Relaxed crystal structures

Y4H5 (P-42m), relaxed in r2SCAN:
{"group": "P-42m", "cell": {"a": 5.222, "c": 5.165}, "sites": [["Y", "4n", 0.2427, 0.2427, 0.2497], ["H", "1a", 0, 0, 0], ["H", "2e", 0.5, 0, 0], ["H", "2f", 0.5, 0, 0.5]]}

Y2CH2 (P-3m1), relaxed in r2SCAN:
{"group": "P-3m1", "cell": {"a": 3.665, "c": 6.007}, "sites": [["Y", "2d", "1/3", "2/3", 0.2244], ["C", "1a", 0, 0, 0], ["H", "2d", "1/3", "2/3", 0.6101]]}

Y2CoCH2 (Immm), relaxed in r2SCAN:
{"group": "Immm", "cell": {"a": 3.623, "b": 3.62, "c": 12.264}, "sites": [["Y", "4i", 0, 0, 0.1389], ["Co", "2c", 0.5, 0.5, 0], ["C", "2d", 0.5, 0, 0.5], ["H", "4j", 0.5, 0, 0.2441]]}

Y2PaCH4 (R3m), relaxed in r2SCAN:
{"group": "R3m", "cell": {"a": 3.634, "c": 27.075}, "sites": [["Y", "3a", 0, 0, 0], ["Y", "3a", 0, 0, 0.7794], ["Pa", "3a", 0, 0, 0.2168], ["C", "3a", 0, 0, 0.5038], ["H", "3a", 0, 0, 0.082], ["H", "3a", 0, 0, 0.6951], ["H", "3a", 0, 0, 0.3039], ["H", "3a", 0, 0, 0.9175]]}

PaH2 (R-3m), relaxed in r2SCAN:
{"group": "R-3m", "cell": {"a": 3.817, "c": 8.861}, "sites": [["Pa", "3a", 0, 0, 0], ["H", "6c", 0, 0, 0.2579]]}

Y2PaNH4 (R3m), relaxed in r2SCAN:
{"group": "R3m", "cell": {"a": 3.578, "c": 26.818}, "sites": [["Y", "3a", 0, 0, 0], ["Y", "3a", 0, 0, 0.7799], ["Pa", "3a", 0, 0, 0.2152], ["N", "3a", 0, 0, 0.5002], ["H", "3a", 0, 0, 0.0828], ["H", "3a", 0, 0, 0.6953], ["H", "3a", 0, 0, 0.3013], ["H", "3a", 0, 0, 0.9163]]}

Y3PaC2H4 (P-3m1), relaxed in r2SCAN:
{"group": "P-3m1", "cell": {"a": 3.651, "c": 11.844}, "sites": [["Pa", "1a", 0, 0, 0], ["Y", "1b", 0, 0, 0.5], ["Y", "2d", "1/3", "2/3", 0.2425], ["C", "2d", "1/3", "2/3", 0.8872], ["H", "2d", "1/3", "2/3", 0.4362], ["H", "2c", 0, 0, 0.3118]]}

Y2PaBH4 (R3m), relaxed in r2SCAN:
{"group": "R3m", "cell": {"a": 3.729, "c": 27.336}, "sites": [["Y", "3a", 0, 0, 0], ["Y", "3a", 0, 0, 0.7774], ["Pa", "3a", 0, 0, 0.2176], ["B", "3a", 0, 0, 0.5049], ["H", "3a", 0, 0, 0.0811], ["H", "3a", 0, 0, 0.6928], ["H", "3a", 0, 0, 0.3053], ["H", "3a", 0, 0, 0.9184]]}

Y2PaC2H3 (R-3m), relaxed in r2SCAN:
{"group": "R-3m", "cell": {"a": 3.65, "c": 25.972}, "sites": [["Pa", "3a", 0, 0, 0], ["Y", "6c", 0, 0, 0.2216], ["C", "6c", 0, 0, 0.3834], ["H", "6c", 0, 0, 0.1333], ["H", "3b", 0, 0, 0.5]]}

Y2Pa2CH3 (P3m1), relaxed in r2SCAN:
{"group": "P3m1", "cell": {"a": 3.488, "c": 11.963}, "sites": [["Y", "1a", 0, 0, 0], ["Y", "1b", "1/3", "2/3", 0.2599], ["C", "1c", "2/3", "1/3", 0.3888], ["Pa", "1a", 0, 0, 0.5014], ["Pa", "1c", "2/3", "1/3", 0.7428], ["H", "1a", 0, 0, 0.1843], ["H", "1b", "1/3", "2/3", 0.0692], ["H", "1c", "2/3", "1/3", 0.9316]]}

Y3ZrC2H4 (P-3m1), relaxed in r2SCAN:
{"group": "P-3m1", "cell": {"a": 3.547, "c": 11.863}, "sites": [["Zr", "1a", 0, 0, 0], ["Y", "1b", 0, 0, 0.5], ["Y", "2d", "1/3", "2/3", 0.2273], ["C", "2d", "1/3", "2/3", 0.8877], ["H", "2d", "1/3", "2/3", 0.4323], ["H", "2c", 0, 0, 0.3145]]}
